Relaxed point defects in Cd2SnSiAs4 (I-4)

Each is one defect in a periodic cell, named by the atoms that it adds and removes. Nearby atoms may have rearranged, and its site needn't be the most stable one. Unless it was free, the lattice is the bulk crystal's, which may come from another functional.

Sb in place of one Si atom (As48Cd24SbSi11Sn12, charge +1), relaxed in r2SCAN+rVV10:
96
Lattice="-9.0007 -9.0007 -5.7235 9.0007 -9.0007 -5.7235 6.0004 -6.0004 11.447" pbc="T T T"
As 1.63 -16.622 -9.932
Cd 0.004 -15 -8.614
As 1.631 -19.417 -7.291
As -4.4 -13.362 -7.276
As 1.609 -13.36 -7.28
Cd 3.068 -14.953 -5.813
Sn 0.021 -11.943 -5.781
Sn 5.998 -12.006 -5.731
Cd -3.005 -9.002 -5.721
Cd 2.999 -9.01 -5.711
As 1.506 -16.5 -4.357
As -1.504 -13.513 -4.357
As 4.649 -19.647 -4.209
As 4.636 -13.624 -4.203
As -4.654 -10.378 -4.218
As 1.368 -10.394 -4.186
As 7.362 -10.391 -4.208
As -1.363 -7.636 -4.203
As 4.633 -7.621 -4.198
Sb -0.002 -15.007 -2.859
Si 5.998 -15.006 -2.861
Cd 3.059 -11.968 -2.884
Cd 8.989 -12.03 -2.897
Si -6.011 -9.004 -2.876
Si -0.002 -9.009 -2.858
Si 6.005 -9.003 -2.876
Cd -2.988 -6.005 -2.879
Cd 2.987 -6.025 -2.861
Cd 3.041 -18.063 -2.837
Cd -3.044 -11.954 -2.838
As -4.6 -7.659 -1.558
As 7.404 -7.647 -1.557
As 4.618 -22.376 -1.52
As 4.617 -16.378 -1.532
As 7.38 -13.641 -1.532
As -1.382 -10.375 -1.522
As 4.646 -10.358 -1.516
As 1.376 -7.653 -1.519
As -1.386 -4.384 -1.516
As 1.493 -13.501 -1.371
Sn 8.99 -9.075 -0.062
Cd 5.937 -6.067 -0.086
Cd 6.001 -18.007 0.002
Sn 9.004 -14.998 -0.005
Cd 6.016 -12.007 -0.002
Sn -3.002 -9.008 0
Sn 2.997 -9.018 -0.002
Cd -0.005 -6.017 0.002
Sn 2.993 -3.014 -0.004
Cd -0.002 -0.009 0.001
Sn 3.069 -15.02 0.056
Cd -0.056 -11.943 0.093
As 4.36 -19.383 1.519
As 1.643 -16.609 1.544
As 7.638 -16.618 1.512
As 10.364 -13.381 1.525
As 7.633 -10.616 1.536
As -1.644 -7.388 1.527
As 4.359 -7.392 1.52
As 1.64 -4.641 1.514
As -1.645 -13.407 1.556
As 4.395 -13.362 1.552
As 1.642 -10.603 1.56
Si 9.004 -17.996 2.849
Cd 5.936 -9.049 2.84
Si 3.008 -18.005 2.863
Cd -0.005 -15.015 2.89
Cd 6.034 -14.991 2.859
Cd 11.972 -14.994 2.893
Si -3.001 -12.007 2.88
Si 2.993 -12.011 2.88
Si 9.006 -12.001 2.865
Cd -0.011 -8.989 2.881
Si 3 -6.008 2.863
As 4.376 -16.603 4.166
As 10.366 -16.645 4.207
As 1.612 -13.376 4.203
As 7.639 -13.366 4.208
As 4.363 -10.657 4.222
As -1.619 -10.637 4.201
As 10.387 -10.642 4.204
As 1.624 -7.367 4.202
As 4.388 -4.642 4.191
As 7.506 -7.512 4.354
Sn -0.002 -12.002 5.722
Sn 6.002 -12.019 5.723
Sn 12.005 -12.013 5.726
Cd 2.987 -9.007 5.728
Cd 3.001 -3.015 5.724
Cd 9.049 -9.076 5.811
Sn 5.933 -5.997 5.788
As 1.362 -10.392 7.25
As 7.338 -10.407 7.274
As 4.59 -7.636 7.291
Si 5.987 -9.009 8.604
As 7.374 -7.647 9.927

Sb in place of one Si atom (As48Cd24SbSi11Sn12, atomic moments summing to 0.6 μB), relaxed in r2SCAN+rVV10:
96
Lattice="-9.0007 -9.0007 -5.7235 9.0007 -9.0007 -5.7235 6.0004 -6.0004 11.447" pbc="T T T"
As 1.617 -16.614 -9.927
Cd -0.005 -14.994 -8.596
As 1.63 -19.452 -7.336
As -4.419 -13.353 -7.318
As 1.602 -13.351 -7.269
Cd 3.064 -14.979 -5.835
Sn -0.015 -11.932 -5.791
Sn 5.982 -12.013 -5.726
Cd -3.004 -9.01 -5.729
Cd 2.989 -9.012 -5.69
Cd 8.994 -9.011 -5.719
As 1.552 -16.551 -4.388
As -1.548 -13.464 -4.393
As 4.659 -19.662 -4.207
As 4.622 -13.636 -4.208
As -4.659 -10.378 -4.232
As 1.356 -10.405 -4.188
As 7.354 -10.396 -4.21
As -1.361 -7.644 -4.21
As 4.646 -7.625 -4.2
Sb -0.01 -15.016 -2.866
Si 5.989 -15.011 -2.861
Cd 8.982 -12.057 -2.93
Cd 3.06 -11.967 -2.878
Si -6.017 -9.012 -2.894
Si -0.008 -9.023 -2.857
Si 6.021 -8.993 -2.867
Cd 2.977 -6.051 -2.866
Cd -2.977 -6.003 -2.893
Cd 3.049 -18.075 -2.849
Cd -3.049 -11.948 -2.85
As -4.587 -7.671 -1.59
As 4.62 -22.371 -1.516
As 4.608 -16.373 -1.526
As 7.373 -13.642 -1.535
As -1.381 -10.39 -1.512
As 4.652 -10.35 -1.528
As 1.375 -7.673 -1.516
As 7.421 -7.656 -1.538
As -1.39 -4.39 -1.501
As 1.534 -13.468 -1.352
Sn 9.038 -9.091 -0.072
Cd 5.938 -6.035 -0.113
Sn 3.004 -21.002 0.002
Cd 5.992 -18.004 -0.004
Sn 9.01 -14.992 -0.01
Cd 6.019 -11.99 -0.004
Sn -3.008 -9.018 -0.007
Sn 3.004 -9.028 0.006
Cd -0.005 -6.037 0.001
Sn 2.995 -3.022 -0.013
Sn 3.081 -14.976 0.057
Cd -0.024 -11.954 0.099
As 4.36 -19.379 1.523
As 1.65 -16.599 1.514
As 7.643 -16.62 1.501
As -1.644 -13.427 1.537
As 10.367 -13.372 1.523
As 7.642 -10.607 1.527
As -1.653 -7.396 1.527
As 4.378 -7.39 1.503
As 1.649 -4.663 1.498
As 4.417 -13.343 1.572
As 1.644 -10.591 1.589
Si 3.001 -17.985 2.847
Cd 6.063 -14.969 2.847
Cd 5.932 -9.055 2.846
Si 8.996 -18 2.851
Cd -0.006 -15.03 2.873
Cd 11.95 -14.983 2.917
Si -2.987 -12.026 2.868
Si 2.99 -12.016 2.891
Si 9.011 -11.988 2.864
Cd -0.019 -8.985 2.893
Si 3.017 -6.015 2.858
As 4.384 -16.572 4.123
As 10.349 -16.645 4.217
As 1.6 -13.388 4.201
As 7.657 -13.355 4.217
As 4.355 -10.661 4.222
As -1.626 -10.646 4.202
As 10.385 -10.63 4.211
As 1.631 -7.365 4.201
As 4.402 -4.655 4.193
As 7.455 -7.566 4.387
Sn -0.005 -12.007 5.724
Sn 5.999 -12.016 5.72
Cd 2.996 -9.006 5.73
Cd 3.012 -3.019 5.709
Cd 9.022 -9.081 5.827
Sn 5.922 -6.044 5.795
As 1.359 -10.39 7.248
As 7.323 -10.423 7.3
As 4.556 -7.633 7.335
Si 5.973 -9.012 8.618
As 7.368 -7.649 9.932

Na in place of one Cd atom (As24Cd11NaSi6Sn6, charge +1), loosely relaxed in r2SCAN+rVV10:
48
Lattice="3.0002 -9.0007 -5.7235 3.0002 9.0007 -5.7235 9.0007 -3.0002 5.7235" pbc="T T T"
Cd 6.003 -2.954 -8.631
Si 9.039 0.037 -8.498
As 4.425 -4.609 -7.258
As 4.394 1.339 -7.258
As 7.615 -1.359 -7.245
Sn 6.017 -5.986 -5.66
Cd 8.998 -3.009 -5.73
Sn 5.982 -0.021 -5.697
Sn 12.03 -0.006 -5.664
Cd 9.001 2.996 -5.679
Sn 6.011 5.982 -5.692
As 4.704 -7.693 -4.219
As 7.397 -4.354 -4.172
As 13.351 -4.334 -4.225
As 4.627 -1.654 -4.182
As 10.643 -1.657 -4.197
As 7.355 1.607 -4.189
As 4.616 4.372 -4.203
Cd 3.092 -6.094 -2.872
Cd 9.026 -5.998 -2.858
Cd 2.972 -0.015 -2.865
Cd 9.014 -0.013 -2.884
Si 5.978 2.981 -2.853
Cd 8.99 5.94 -2.901
Si 11.987 -3.061 -2.823
Si 6.003 -3.013 -2.815
As 10.478 -10.253 -1.696
As 10.613 1.634 -1.557
As 7.432 -7.597 -1.469
As 4.626 -4.411 -1.518
As 10.583 -4.37 -1.477
As 1.433 -1.683 -1.538
As 7.395 -1.617 -1.515
As 4.577 1.632 -1.533
As 7.364 4.37 -1.545
Cd 12.001 -6.029 -0.006
Sn 8.989 -2.984 0.043
Cd 5.978 0.004 -0.018
Cd 12.007 0.001 -0.043
Sn 9.025 3.025 -0.001
As 7.675 -4.654 1.549
As 4.37 -1.352 1.542
As 10.38 -1.348 1.524
As 7.62 1.407 1.474
As 10.445 -7.434 1.559
Si 9.006 0.058 2.845
Si 9.067 -6.043 2.874
Na 8.951 -2.912 5.603

Na in place of one Cd atom (As48Cd23NaSi12Sn12, charge -1), relaxed in r2SCAN+rVV10:
96
Lattice="-9.0007 -9.0007 -5.7235 9.0007 -9.0007 -5.7235 6.0004 -6.0004 11.447" pbc="T T T"
Cd 0.013 -17.975 -11.386
As 1.698 -16.654 -9.882
Na -0.011 -14.997 -8.584
As 1.635 -19.376 -7.258
As -4.386 -13.348 -7.26
As 1.657 -13.297 -7.288
Cd 2.968 -14.977 -5.773
Sn 0.018 -11.99 -5.768
Sn 6.004 -11.996 -5.716
Cd -3.001 -9.004 -5.724
Cd 3.004 -9.002 -5.711
As 4.628 -19.61 -4.184
As 1.359 -16.394 -4.231
As -1.348 -13.633 -4.249
As 4.624 -13.638 -4.22
As -4.581 -10.443 -4.195
As 1.339 -10.371 -4.207
As 7.345 -10.381 -4.18
As -1.376 -7.608 -4.195
As 4.625 -7.624 -4.182
Cd 2.982 -17.989 -2.862
Si -0.006 -15.015 -2.891
Si 5.989 -14.997 -2.857
Cd -2.956 -12.049 -2.875
Cd 2.951 -12.036 -2.903
Cd 8.997 -11.992 -2.861
Si -5.953 -9.048 -2.892
Si -0.007 -8.99 -2.858
Cd -3.02 -6.001 -2.852
Cd 3.002 -5.996 -2.854
Si 5.947 -9.045 -2.821
As 7.341 -7.703 -1.554
As 4.63 -22.337 -1.478
As -1.392 -16.37 -1.547
As 4.621 -16.373 -1.516
As 1.356 -13.647 -1.541
As 7.384 -13.636 -1.529
As -1.38 -10.37 -1.527
As 4.546 -10.434 -1.539
As -4.622 -7.655 -1.525
As 1.374 -7.63 -1.519
As -1.384 -4.368 -1.524
Cd 6.015 -6.024 -0.053
Sn 2.984 -20.967 0.034
Sn -2.997 -15.001 -0.002
Sn 2.982 -14.998 -0.008
Sn 9.004 -14.996 0.004
Cd -5.996 -11.995 0.001
Cd -0.001 -12.003 0.003
Cd 5.996 -12.002 -0.004
Sn -3.003 -9.004 0.002
Sn 2.989 -9.012 -0.001
Sn 8.974 -9.013 -0.033
Cd -0.01 -6.002 0.011
Sn 3 -3 -0.006
Cd 5.971 -18.018 0.053
As 7.655 -16.615 1.528
As 1.555 -16.547 1.53
As -1.66 -13.357 1.531
As 4.357 -13.383 1.518
As 10.371 -13.376 1.529
As 1.624 -10.616 1.539
As 7.637 -10.631 1.519
As -1.641 -7.387 1.539
As 4.361 -7.37 1.503
As 1.631 -4.614 1.525
As 4.291 -19.335 1.56
Si 2.94 -17.943 2.825
Cd 5.993 -9.001 2.832
Si 9.052 -17.943 2.899
Cd -0.049 -14.955 2.898
Cd 6 -15.009 2.853
Cd 12.05 -14.949 2.874
Si -3.007 -11.976 2.893
Si 3.001 -12.002 2.864
Si 8.99 -12.006 2.865
Cd -0.013 -9.005 2.891
Si 2.998 -6 2.856
As 4.363 -16.623 4.177
As 10.448 -16.572 4.198
As 1.623 -13.351 4.21
As 7.616 -13.379 4.201
As -1.616 -10.63 4.238
As 4.386 -10.629 4.189
As 10.369 -10.641 4.192
As 1.624 -7.363 4.2
As 4.383 -4.637 4.195
Sn 5.999 -12.001 5.721
Cd 3.003 -9.002 5.729
Cd 8.995 -8.997 5.714
Sn 0.004 -12.02 5.764
As 7.361 -10.378 7.249
As 1.37 -10.362 7.261
As 4.638 -7.611 7.252
Si 6 -8.997 8.594
As 7.355 -7.623 9.946

Hg in place of one Sn atom (As24Cd12HgSi6Sn5, charge -2), relaxed in r2SCAN+rVV10:
48
Lattice="3.0002 -9.0007 -5.7235 3.0002 9.0007 -5.7235 9.0007 -3.0002 5.7235" pbc="T T T"
Cd 5.991 -0.001 -11.398
Cd 6.059 -2.983 -8.595
Si 9.017 -0.07 -8.613
Cd 5.945 2.97 -8.572
As 4.387 -4.615 -7.258
As 7.612 -1.335 -7.299
As 4.365 1.34 -7.268
Cd 8.925 -2.958 -5.778
Cd 3.04 2.957 -5.756
Sn 6.006 -6.006 -5.739
Cd 3.035 -2.973 -5.683
Hg 5.995 -0.005 -5.738
Sn 11.967 0.007 -5.73
Sn 6.019 5.963 -5.732
Cd 8.982 2.934 -5.639
As 4.66 -7.619 -4.185
As 7.35 -4.378 -4.2
As 13.337 -4.37 -4.16
As 4.655 -1.625 -4.177
As 10.57 -1.614 -4.232
As 7.348 1.58 -4.163
As 4.655 4.351 -4.199
Cd 8.996 -5.985 -2.857
Si 5.929 -3.036 -2.866
Si 11.968 -2.934 -2.871
Cd 3.026 -0.052 -2.865
Cd 8.999 0.04 -2.859
Si 6.071 2.995 -2.873
Cd 8.998 5.998 -2.855
Si 12.001 2.995 -2.85
As 7.389 -1.676 -1.56
As 4.626 1.651 -1.555
As 10.622 -10.363 -1.512
As 7.367 -7.636 -1.549
As 4.625 -4.45 -1.499
As 10.63 -4.363 -1.529
As 1.374 -1.637 -1.492
As 10.634 1.64 -1.491
As 7.372 4.396 -1.486
Cd 6.037 0.006 -0.068
Sn 9.004 -3.003 -0.006
Sn 9.007 3.025 0
As 10.351 -7.372 1.511
As 7.643 -4.62 1.537
As 4.421 -1.385 1.466
As 10.38 -1.388 1.539
As 7.636 1.384 1.52
Si 9.008 -0.001 2.858

Hg in place of one Sn atom (As24Cd12HgSi6Sn5), relaxed in r2SCAN+rVV10:
48
Lattice="3.0002 -9.0007 -5.7235 3.0002 9.0007 -5.7235 9.0007 -3.0002 5.7235" pbc="T T T"
Cd 5.997 0.013 -11.423
Cd 6.01 -3.025 -8.645
As 7.538 -1.296 -7.384
As 4.387 -4.607 -7.258
As 4.404 1.323 -7.337
Cd 8.885 -2.879 -5.791
Sn 6.023 -5.978 -5.745
Cd 3.022 -2.983 -5.687
Sn 11.98 0.005 -5.733
Cd 3.05 2.903 -5.737
Cd 9.004 2.949 -5.675
Sn 6.024 5.966 -5.712
Hg 6.004 0.015 -5.637
As 4.672 -7.606 -4.23
As 13.351 -4.377 -4.202
As 7.367 -4.337 -4.215
As 4.631 -1.625 -4.18
As 10.582 -1.598 -4.221
As 7.366 1.641 -4.162
As 4.668 4.322 -4.207
Si 6.024 -9.031 -2.916
Cd 2.995 -6.027 -2.903
Cd 8.982 -5.982 -2.885
Si 11.962 -3.002 -2.887
Si 5.957 -3.016 -2.844
Cd 3.014 -0.058 -2.833
Cd 8.983 0.011 -2.849
Si 6.045 3.001 -2.806
Si 12.006 2.972 -2.812
As 7.373 -7.627 -1.557
As 10.625 -10.362 -1.521
As 4.618 -4.432 -1.519
As 10.608 -4.383 -1.532
As 1.376 -1.655 -1.473
As 7.393 -1.667 -1.528
As 4.622 1.634 -1.531
As 10.609 1.603 -1.488
As 7.377 4.435 -1.476
Sn 9.019 -3.011 0.022
Cd 6.024 -0.002 -0.036
Sn 8.982 3.01 0.021
As 10.351 -7.374 1.518
As 7.653 -4.649 1.537
As 4.422 -1.409 1.497
As 7.623 1.375 1.531
As 10.39 -1.399 1.558
Cd 6.029 -3.011 2.864
Si 9.008 0.004 2.866

Hg in place of one Sn atom (As24Cd12HgSi6Sn5, charge -1, atomic moments summing to 0.6 μB), relaxed in r2SCAN+rVV10:
48
Lattice="3.0002 -9.0007 -5.7235 3.0002 9.0007 -5.7235 9.0007 -3.0002 5.7235" pbc="T T T"
Cd 5.994 0.004 -11.414
Cd 6.025 -3.01 -8.623
Cd 5.977 2.981 -8.603
As 4.386 -4.615 -7.256
As 7.565 -1.315 -7.349
As 4.394 1.331 -7.311
Cd 8.901 -2.915 -5.776
Sn 6.016 -5.994 -5.744
Cd 3.028 -2.983 -5.684
Hg 6.007 0.007 -5.669
Sn 11.976 0.005 -5.736
Cd 3.049 2.928 -5.736
Cd 8.996 2.947 -5.66
Sn 6.022 5.966 -5.727
As 4.663 -7.612 -4.21
As 7.358 -4.362 -4.206
As 13.343 -4.375 -4.185
As 4.637 -1.626 -4.177
As 10.579 -1.601 -4.223
As 7.366 1.618 -4.159
As 4.663 4.341 -4.202
Si 6.02 -9.046 -2.907
Cd 8.99 -5.985 -2.867
Si 5.942 -3.025 -2.86
Si 11.963 -2.974 -2.881
Cd 3.019 -0.055 -2.848
Cd 8.988 0.025 -2.848
Si 6.058 3.002 -2.841
Si 12.002 2.982 -2.834
As 7.369 -7.634 -1.551
As 10.625 -10.364 -1.519
As 4.625 -4.437 -1.508
As 10.621 -4.376 -1.526
As 7.389 -1.675 -1.544
As 1.374 -1.647 -1.485
As 4.626 1.644 -1.544
As 10.625 1.616 -1.487
As 7.371 4.423 -1.48
Cd 6.032 0.002 -0.053
Sn 9.01 -3.01 0.007
Sn 8.991 3.015 0.008
As 10.349 -7.376 1.514
As 7.647 -4.633 1.539
As 4.418 -1.396 1.481
As 10.383 -1.397 1.548
As 7.628 1.38 1.526
Cd 6.013 -3.004 2.865
Si 9.009 0.001 2.859

Hg in place of one Sn atom (As24Cd12HgSi6Sn5, charge +1, atomic moments summing to 1.7 μB), relaxed in r2SCAN+rVV10:
48
Lattice="3.0002 -9.0007 -5.7235 3.0002 9.0007 -5.7235 9.0007 -3.0002 5.7235" pbc="T T T"
Cd 5.994 -3.04 -8.637
Cd 5.984 2.975 -8.605
As 7.581 -1.357 -7.342
As 4.378 1.344 -7.29
As 4.379 -4.618 -7.249
Cd 8.935 -2.947 -5.753
Sn 6.003 -5.989 -5.729
Cd 3.03 -2.981 -5.69
Hg 6.007 0.009 -5.698
Cd 3.011 2.952 -5.734
Cd 8.996 2.953 -5.684
As 4.64 -7.622 -4.21
As 7.364 -4.361 -4.203
As 13.374 -4.366 -4.204
As 4.648 -1.622 -4.152
As 10.602 -1.609 -4.223
As 4.656 4.347 -4.218
As 7.356 1.625 -4.141
Si 6.017 -9.035 -2.902
Cd 8.987 -5.99 -2.863
Si 11.982 -2.996 -2.877
Si 12.002 2.982 -2.866
Si 5.979 -3.025 -2.832
Cd 3.017 -0.008 -2.836
Cd 8.988 -0.013 -2.845
Si 6.029 3.023 -2.823
As 10.62 -10.373 -1.531
As 7.363 -7.636 -1.542
As 4.608 -4.43 -1.519
As 10.628 -4.383 -1.524
As 7.389 -1.661 -1.512
As 1.381 -1.649 -1.519
As 4.63 1.645 -1.519
As 10.615 1.627 -1.519
As 7.386 4.422 -1.499
Sn 8.989 -9.005 -0.022
Sn 3.016 -3.019 -0.013
Sn 9.022 -3.01 0.015
Cd 0.008 0.008 -0.006
Cd 6.025 0.008 -0.023
Sn 8.986 3.013 0.019
As 10.364 -7.391 1.513
As 7.638 -4.629 1.526
As 4.402 -1.398 1.487
As 10.382 -1.386 1.55
As 7.627 1.385 1.538
Cd 6.013 -2.997 2.85
Si 8.998 0.002 2.866

Hg in place of one Sn atom (As48Cd24HgSi12Sn11, charge +2), relaxed in r2SCAN+rVV10:
96
Lattice="-9.0007 -9.0007 -5.7235 9.0007 -9.0007 -5.7235 6.0004 -6.0004 11.447" pbc="T T T"
As 1.606 -16.624 -9.943
Cd 0.013 -14.997 -8.595
As 1.574 -19.384 -7.268
As 1.624 -13.374 -7.252
As -4.381 -13.381 -7.232
Hg 0.067 -17.992 -5.704
Cd -2.978 -15.022 -5.726
Cd 2.956 -15.028 -5.694
Sn 0.007 -12.018 -5.704
Sn 6 -12.009 -5.744
Cd 3.011 -9.062 -5.679
Cd -2.993 -9.006 -5.714
As 4.589 -19.618 -4.207
As -1.366 -13.635 -4.187
As 4.609 -13.607 -4.21
As -4.644 -10.39 -4.214
As 1.366 -10.406 -4.162
As 7.379 -10.405 -4.198
As -1.375 -7.63 -4.175
As 4.639 -7.628 -4.188
As 1.328 -16.339 -4.129
Cd 2.959 -18.02 -2.866
Si 5.984 -15.008 -2.896
Cd -3.011 -11.999 -2.877
Cd 9.02 -12.041 -2.878
Si -6.041 -9.025 -2.876
Cd -3.04 -6.027 -2.854
Cd 3.011 -6.015 -2.854
Si 0.034 -14.948 -2.798
Cd 3.026 -11.992 -2.817
Si 0 -9.011 -2.84
Si 6.045 -9.003 -2.847
As 4.603 -22.374 -1.519
As -1.354 -16.351 -1.506
As 4.598 -16.367 -1.544
As 1.39 -13.573 -1.456
As 7.364 -13.641 -1.543
As -1.397 -10.376 -1.52
As 4.668 -10.373 -1.493
As 1.4 -7.653 -1.521
As -4.676 -7.645 -1.522
As 7.411 -7.616 -1.525
As -1.394 -4.383 -1.546
Cd 5.994 -18.011 -0.021
Sn 2.993 -15.006 0.012
Sn 8.988 -15.009 -0.012
Cd 6.046 -12.01 0.044
Cd 11.959 -12.014 -0.022
Sn -3.035 -9.011 -0.016
Sn 3.027 -9.01 0.011
Cd -0.017 -6.028 -0.031
Sn 2.984 -3.011 0
Cd -0.009 -0.026 -0.012
Cd -0.025 -11.967 0.057
As 4.363 -19.37 1.53
As 1.625 -16.632 1.53
As 7.614 -16.617 1.516
As -1.652 -13.386 1.539
As 4.385 -13.399 1.539
As 10.345 -13.384 1.518
As 1.644 -10.602 1.547
As -1.652 -7.393 1.502
As 4.389 -7.393 1.548
As 1.627 -4.657 1.497
As 7.666 -10.642 1.564
Si 8.997 -18.002 2.843
Si 2.995 -18.003 2.887
Cd -0.001 -15.002 2.86
Cd 6.002 -15.012 2.887
Cd 11.998 -15 2.852
Si -3.033 -12.009 2.856
Si 3.009 -12.001 2.86
Si 8.978 -12.039 2.897
Cd -0.014 -8.991 2.858
Cd 6.05 -8.995 2.871
Si 3.002 -5.999 2.867
As 4.39 -16.646 4.217
As 10.378 -16.632 4.178
As 1.627 -13.375 4.203
As 10.37 -10.655 4.21
As -1.638 -10.637 4.177
As 4.41 -10.649 4.194
As 1.616 -7.374 4.194
As 4.382 -4.631 4.193
As 7.626 -13.419 4.255
Sn -0.015 -12.006 5.702
Sn 12.002 -12.012 5.738
Cd 3.013 -9.001 5.709
Cd 8.998 -9.018 5.727
Sn 5.991 -6.004 5.728
Sn 6.014 -12.022 5.751
As 1.361 -10.392 7.227
As 4.626 -7.626 7.247
As 7.376 -10.392 7.266
Si 5.994 -9.008 8.586
As 7.379 -7.645 9.91

Co in place of one Si atom (As24Cd12CoSi5Sn6, charge -1, atomic moments summing to 1.8 μB), loosely relaxed in r2SCAN+rVV10:
48
Lattice="3.0002 -9.0007 -5.7235 3.0002 9.0007 -5.7235 9.0007 -3.0002 5.7235" pbc="T T T"
Cd 6.005 -0.009 -11.414
Cd 6.058 -3.079 -8.605
Si 8.992 -0.036 -8.586
Cd 5.967 3.027 -8.519
As 4.404 -4.655 -7.231
As 7.638 -1.414 -7.243
As 4.361 1.358 -7.213
Sn 5.995 -6.08 -5.701
Cd 3.029 -2.976 -5.733
Cd 9.08 -3.049 -5.744
Sn 6.057 0.019 -5.726
Sn 5.968 5.953 -5.724
As 7.36 -4.384 -4.234
As 4.648 -1.586 -4.201
As 10.644 -1.614 -4.19
As 7.32 1.713 -4.206
As 4.684 4.269 -4.211
As 4.593 -7.62 -4.125
As 13.397 -4.405 -4.148
Cd 9.011 -6.003 -2.927
Si 6.01 -2.997 -2.894
Cd 8.966 0.043 -2.918
Co 5.989 2.983 -2.856
Si 12.011 -3.006 -2.845
Cd 3.028 0.004 -2.79
Cd 8.981 5.999 -2.79
As 7.411 -7.651 -1.56
As 4.615 1.691 -1.558
As 10.578 1.664 -1.552
As 7.368 4.305 -1.587
As 10.641 -10.369 -1.516
As 4.647 -4.353 -1.525
As 10.6 -4.371 -1.536
As 1.37 -1.634 -1.524
As 7.375 -1.602 -1.548
Sn 9.017 -8.998 -0.003
Cd 6.023 -6.045 -0.023
Sn 8.995 -2.977 -0.01
Cd 5.927 0.008 -0.026
Cd 11.953 0.034 -0.008
Sn 8.989 3.063 -0.001
As 10.378 -7.36 1.522
As 7.613 -4.592 1.517
As 4.353 -1.412 1.522
As 10.379 -1.393 1.546
As 7.646 1.363 1.481
Si 8.986 -5.986 2.843
Si 9.008 0.005 2.857

Co in place of one Si atom (As24Cd12CoSi5Sn6, charge +1), relaxed in r2SCAN+rVV10:
48
Lattice="3.0002 -9.0007 -5.7235 3.0002 9.0007 -5.7235 9.0007 -3.0002 5.7235" pbc="T T T"
Cd 6 -0.007 -11.433
Cd 5.984 -3.024 -8.608
Si 8.983 0 -8.59
Cd 5.996 3.013 -8.566
As 7.618 -1.397 -7.275
As 4.395 -4.643 -7.243
As 4.382 1.364 -7.24
Sn 6.019 -6.024 -5.733
Cd 3.018 -2.979 -5.721
Cd 9.018 -3.011 -5.734
Sn 6.028 0.012 -5.713
Sn 5.985 5.967 -5.721
As 4.623 -7.609 -4.194
As 7.375 -4.386 -4.215
As 13.352 -4.391 -4.216
As 4.661 -1.609 -4.186
As 10.65 -1.63 -4.219
As 4.686 4.302 -4.159
As 7.329 1.681 -4.143
Cd 8.986 -6.004 -2.87
Si 6.018 -3.008 -2.86
Cd 9.013 -0.008 -2.896
Co 5.98 2.978 -2.905
Si 11.999 -3.013 -2.842
Cd 3.039 -0.008 -2.839
Cd 8.964 6.006 -2.846
As 4.728 1.708 -1.583
As 10.6 1.656 -1.552
As 7.262 4.269 -1.625
As 10.621 -10.378 -1.518
As 7.382 -7.643 -1.518
As 4.638 -4.38 -1.513
As 10.605 -4.378 -1.521
As 1.387 -1.625 -1.514
As 7.394 -1.615 -1.534
Sn 9.019 -8.992 -0.001
Cd 6.026 -6.012 0.009
Sn 9.01 -2.986 0.013
Cd 5.994 -0.024 0.008
Cd 11.969 0.01 -0.01
Sn 8.962 3.011 -0.026
As 10.386 -7.371 1.526
As 7.623 -4.6 1.549
As 4.344 -1.385 1.519
As 7.62 1.383 1.521
As 10.39 -1.377 1.56
Si 9.014 -5.991 2.852
Si 8.995 -0.005 2.864

Co in place of one Si atom (As24Cd12CoSi5Sn6, charge +3), relaxed in r2SCAN+rVV10:
48
Lattice="3.0002 -9.0007 -5.7235 3.0002 9.0007 -5.7235 9.0007 -3.0002 5.7235" pbc="T T T"
Cd 5.991 0.001 -11.404
Cd 5.939 -3.03 -8.595
Si 8.996 0.001 -8.565
As 7.61 -1.41 -7.299
As 4.39 -4.671 -7.236
As 4.395 1.386 -7.229
Sn 6.034 -6.037 -5.739
Cd 3.035 -3.009 -5.717
Cd 9.014 -2.996 -5.726
Sn 6.047 -0.001 -5.713
Sn 12.02 0.012 -5.688
Sn 5.982 5.994 -5.712
As 4.643 -7.619 -4.172
As 7.382 -4.385 -4.22
As 13.337 -4.357 -4.181
As 4.656 -1.61 -4.194
As 10.635 -1.637 -4.188
As 7.326 1.692 -4.139
As 4.683 4.315 -4.149
Cd 3.002 -5.997 -2.866
Cd 8.97 -6.011 -2.866
Si 6.025 -3.005 -2.867
Cd 3.024 -0.006 -2.871
Cd 9.031 0.036 -2.879
Co 5.983 3.003 -2.915
Si 11.975 -3.009 -2.784
As 7.268 4.31 -1.685
As 7.404 -1.613 -1.554
As 4.741 1.709 -1.62
As 10.64 -10.352 -1.494
As 7.378 -7.651 -1.49
As 4.62 -4.365 -1.534
As 10.59 -4.405 -1.492
As 1.392 -1.586 -1.499
As 10.595 1.699 -1.533
Cd 6.019 -5.998 -0.016
Sn 9 -2.989 0.014
Cd 6.017 -0.008 -0.001
Cd 11.939 0.026 -0.02
Sn 8.937 3.064 -0.013
As 4.354 -1.354 1.508
As 10.378 -1.372 1.543
As 7.62 1.402 1.51
As 10.378 -7.354 1.562
As 7.608 -4.598 1.552
Si 9.012 -5.949 2.883
Cd 6.008 -2.932 2.861
Si 8.989 0.005 2.852
